Relaxed structures: P6422 TaSi2(0001) on Fddd TiSi2(001)

1 cell of TaSi2(0001) on 1 of TiSi2(001), with [11-20] along [110]; the film is strained by +0.2% and −0.4% in the plane and +0.2% along its normal. The learned potential PET-MAD placed the film on the substrate, for up to three pairs of terminations. DFT then relaxed up to 6 Å on each side of the interface, with the rest of the substrate held and the rest of the film rigid, and the same atoms of each slab alone.

The interface (24 Si, 6 Ta and 6 Ti atoms), relaxed in r2SCAN+rVV10:
36
Lattice="4.7565 0 0 2.3574 4.1312 0 0 0 38.4" pbc="T T F"
Si 2.381 1.488 7.441
Si 4.732 2.642 7.443
Ti 7.11 4.13 7.419
Si 4.777 1.376 9.549
Si 2.334 2.752 9.548
Ti 4.735 4.131 9.522
Si 1.158 0.661 11.654
Ti 3.556 2.065 11.657
Si 5.951 3.47 11.654
Si 3.533 0.671 13.771
Ti 1.179 2.066 13.774
Si 3.581 3.46 13.771
Ti 0 0 15.882
Si 2.431 1.39 15.895
Si 4.684 2.741 15.895
Si 4.831 1.386 18.011
Si 2.286 2.746 18.011
Ti 2.38 0 18.064
Si 1.177 0.745 20.176
Ta 3.559 2.066 20.185
Si 5.941 3.387 20.176
Ta 0.002 0 22.381
Si 2.39 1.3 22.366
Si 4.728 2.832 22.366
Ta 1.181 2.066 24.537
Si 3.503 0.655 24.555
Si 3.615 3.478 24.556
Si 1.24 0.664 26.738
Ta 3.559 2.065 26.74
Si 5.879 3.47 26.737
Ta 0.003 0.003 28.911
Si 2.379 1.31 28.906
Si 4.744 2.823 28.905
Ta 1.181 2.066 31.001
Si 3.53 0.727 31.11
Si 3.593 3.406 31.111

The strained slab of P6422 TaSi2(0001) alone (12 Si and 6 Ta atoms), relaxed in r2SCAN+rVV10:
18
Lattice="4.7565 0 0 2.3574 4.1312 0 0 0 24" pbc="T T F"
Si 1.125 0.72 6.448
Si 5.999 3.411 6.449
Ta 3.562 2.065 6.609
Ta 0.005 0.002 8.739
Si 2.377 1.293 8.689
Si 4.746 2.842 8.689
Si 3.51 0.669 10.901
Ta 1.183 2.067 10.904
Si 3.612 3.465 10.902
Si 1.243 0.664 13.089
Ta 3.561 2.066 13.091
Si 5.881 3.471 13.088
Ta 0.005 0.003 15.262
Si 2.382 1.311 15.257
Si 4.747 2.824 15.256
Ta 1.184 2.066 17.352
Si 3.532 0.728 17.461
Si 3.596 3.407 17.462
